Relaxed crystal structures

Pb2TiO(SeO3)2ClF (P21), relaxed in r2SCAN+rVV10:
{"group": "P2_1", "cell": {"a": 8.253, "b": 5.35, "c": 10.673, "beta": 111.23}, "sites": [["Pb", "2a", 0.1706, 0, 0.1871], ["Pb", "2a", 0.2901, 0.5379, 0.5063], ["Ti", "2a", 0.3483, 0.5375, 0.9559], ["Se", "2a", 0.1245, 0.0312, 0.8069], ["Se", "2a", 0.4936, 0.5401, 0.2793], ["Cl", "2a", 0.1173, 0.0574, 0.4469], ["O", "2a", 0.0906, 0.5839, 0.2653], ["O", "2a", 0.1205, 0.7591, 0.8922], ["O", "2a", 0.169, 0.2506, 0.934], ["O", "2a", 0.3251, 0.6072, 0.1305], ["O", "2a", 0.4192, 0.2865, 0.3361], ["O", "2a", 0.4437, 0.7646, 0.3738], ["O", "2a", 0.4689, 0.8339, 0.96], ["F", "2a", 0.3249, 0.4696, 0.7761]]}

Pb4Ti2Sb2O13 (Imm2), relaxed in r2SCAN+rVV10:
{"group": "Imm2", "cell": {"a": 7.33, "b": 7.366, "c": 10.42}, "sites": [["Pb", "4c", 0.2573, 0, 0], ["Pb", "4d", 0, 0.2588, 0.2479], ["Ti", "4c", 0.2494, 0, 0.5019], ["Sb", "4d", 0, 0.2508, 0.755], ["O", "2a", 0, 0, 0.1242], ["O", "2a", 0, 0, 0.4451], ["O", "2a", 0, 0, 0.8286], ["O", "2b", 0, 0.5, 0.072], ["O", "2b", 0, 0.5, 0.6842], ["O", "8e", 0.191, 0.308, 0.8816], ["O", "8e", 0.1972, 0.1978, 0.6315]]}

Pb4Ti2Sb2O13 (P1), relaxed in r2SCAN+rVV10:
{"group": "P1", "cell": {"a": 7.362, "b": 7.369, "c": 7.36, "alpha": 59.95, "beta": 59.97, "gamma": 89.97}, "sites": [["Pb", "1a", 0.2573, 0, 0], ["Pb", "1a", 0.7444, -0.0032, 0.0061], ["Pb", "1a", 0.7624, 0.0313, 0.4887], ["Pb", "1a", 0.7403, 0.5004, 0.5331], ["Ti", "1a", 0.759, 0.5026, 0.0116], ["Ti", "1a", 0.2634, 0.5102, -0.0037], ["Sb", "1a", 0.2486, 0.5044, 0.5064], ["Sb", "1a", 0.2481, 1.0035, 0.5075], ["O", "1a", 0.8763, 0.8826, 0.2554], ["O", "1a", 0.563, 0.5635, 0.8729], ["O", "1a", 0.1743, 0.1801, 0.656], ["O", "1a", 0.9336, 0.4324, 0.1332], ["O", "1a", 0.3197, 0.8253, 0.3654], ["O", "1a", 0.3161, 0.4384, 0.7556], ["O", "1a", 0.3093, 0.8194, 0.7634], ["O", "1a", 0.9313, 0.4406, 0.7534], ["O", "1a", 0.9305, 0.8198, 0.7617], ["O", "1a", 0.5683, 0.5778, 0.2541], ["O", "1a", 0.5673, 0.1815, 0.2612], ["O", "1a", 0.1799, 0.5767, 0.2551], ["O", "1a", 0.174, 0.1818, 0.2618]]}

Pb5ZrTi4O15 (P4), relaxed in r2SCAN+rVV10:
{"group": "P4", "cell": {"a": 8.766, "c": 4.242}, "sites": [["Pb", "1b", 0.5, 0.5, 0.995], ["Pb", "4d", 0.1023, 0.3057, 0.9969], ["Zr", "1a", 0, 0, 0.4435], ["Ti", "4d", 0.4036, 0.2016, 0.4539], ["O", "1a", 0, 0, 0.9098], ["O", "4d", 0.4059, 0.2013, 0.8689], ["O", "4d", 0.2098, 0.1056, 0.3671], ["O", "4d", 0.6006, 0.3017, 0.3645], ["O", "2c", 0, 0.5, 0.3653]]}

Pb2Ti4O9F2 (C2/m), relaxed in r2SCAN+rVV10:
{"group": "C2/m", "cell": {"a": 14.704, "b": 3.815, "c": 10.199, "beta": 133.04}, "sites": [["Pb", "4i", 0.4176, 0, 0.1589], ["Ti", "4i", 0.121, 0, 0.5468], ["Ti", "4i", 0.1612, 0, 0.2254], ["O", "2a", 0, 0, 0], ["O", "4i", 0.0617, 0, 0.6646], ["O", "4i", 0.122, 0, 0.3544], ["O", "4i", 0.3024, 0, 0.7603], ["O", "4i", 0.3527, 0, 0.4298], ["F", "4i", 0.2153, 0, 0.0639]]}

Bi2Ti4O11 (C2/m), no spin, relaxed in r2SCAN+rVV10:
{"group": "C2/m", "cell": {"a": 14.649, "b": 3.775, "c": 10.111, "beta": 132.79}, "sites": [["Bi", "4i", 0.3907, 0, 0.1392], ["Ti", "4i", 0.1188, 0, 0.533], ["Ti", "4i", 0.1628, 0, 0.2183], ["O", "2a", 0, 0, 0], ["O", "4i", 0.0636, 0, 0.6697], ["O", "4i", 0.1267, 0, 0.3563], ["O", "4i", 0.2997, 0, 0.762], ["O", "4i", 0.3558, 0, 0.4298], ["O", "4i", 0.2099, 0, 0.0506]]}
